Relaxed crystal structures

RbMo3S3 (P63/m), relaxed in r2SCAN+rVV10:
{"group": "P6_3/m", "cell": {"a": 8.943, "c": 4.412}, "sites": [["Rb", "2c", "1/3", "2/3", 0.25], ["Mo", "6h", 0.0288, 0.1826, 0.25], ["S", "6h", 0.3467, 0.2899, 0.25]]}

RbAu3S2 (P63/mmc), relaxed in r2SCAN+rVV10:
{"group": "P6_3/mmc", "cell": {"a": 5.843, "c": 13.009}, "sites": [["Rb", "2b", 0, 0, 0.25], ["Au", "6g", 0.5, 0, 0], ["S", "4f", "1/3", "2/3", 0.1254]]}
